Relaxed structures from a DFT study of one Ti atom on free-standing graphene with a single C vacancy, at 2% biaxial tension

They can include metastable forms and reference structures, such as a clean host or a free molecule. Learned potentials proposed many of the starting structures, and made any amorphous part.

A slab (C71Ti, net moment 2 μB), relaxed in r2SCAN+rVV10:
72
Lattice="15.0231 0 0 -7.5115 13.0104 0 0 0 14" pbc="T T F"
C 5.027 0.002 6.343
C 7.51 0.002 6.332
C 7.51 1.447 6.338
C 6.261 2.172 6.342
C 8.758 2.172 6.347
C 6.261 3.616 6.342
C 8.759 3.616 6.346
C 5.01 4.339 6.341
C 7.51 4.338 6.341
C 10.009 4.339 6.347
C 2.514 4.356 6.347
C -2.509 5.793 6.335
C -0.002 5.795 6.338
C 2.506 5.793 6.332
C 5.007 5.783 6.335
C 7.51 5.78 6.342
C 10.013 5.782 6.338
C -1.255 6.512 6.331
C 1.251 6.512 6.33
C 3.755 6.505 6.331
C 6.258 6.502 6.341
C 8.761 6.502 6.342
C 11.264 6.505 6.332
C -3.751 7.944 6.329
C 3.747 7.943 6.332
C -1.252 7.953 6.325
C 1.248 7.953 6.326
C -2.501 8.671 6.326
C -0.002 8.674 6.325
C 2.497 8.67 6.33
C 4.996 8.655 6.347
C 10.023 8.655 6.343
C -2.496 10.114 6.331
C -0.002 10.118 6.325
C 2.492 10.114 6.338
C -1.248 10.841 6.326
C 1.244 10.841 6.331
C -1.244 12.287 6.329
C 1.24 12.287 6.335
C 9.992 0.002 6.355
C 5.016 1.449 6.353
C 10.004 1.449 6.364
C 2.519 1.456 6.44
C 3.761 2.174 6.377
C 11.258 2.173 6.39
C -1.268 3.65 6.379
C 1.265 3.65 6.372
C 3.761 3.622 6.354
C 11.258 3.622 6.364
C -0.002 4.358 6.362
C 12.506 4.356 6.355
C 6.255 7.942 6.354
C 8.764 7.942 6.353
C 7.51 8.666 6.377
C -4.987 10.09 6.365
C 4.983 10.09 6.372
C 7.51 10.1 6.44
C -6.23 10.806 6.449
C -3.741 10.833 6.352
C 3.736 10.833 6.362
C -3.72 12.283 6.365
C 3.716 12.283 6.379
C -4.962 13.002 6.449
C 12.501 1.456 6.453
C -1.27 2.215 6.463
C 1.266 2.216 6.455
C 6.225 10.806 6.455
C 4.958 13.002 6.463
C -0.001 1.582 6.585
C -6.145 12.221 6.574
C 6.14 12.22 6.584
Ti -7.51 13.009 7.675
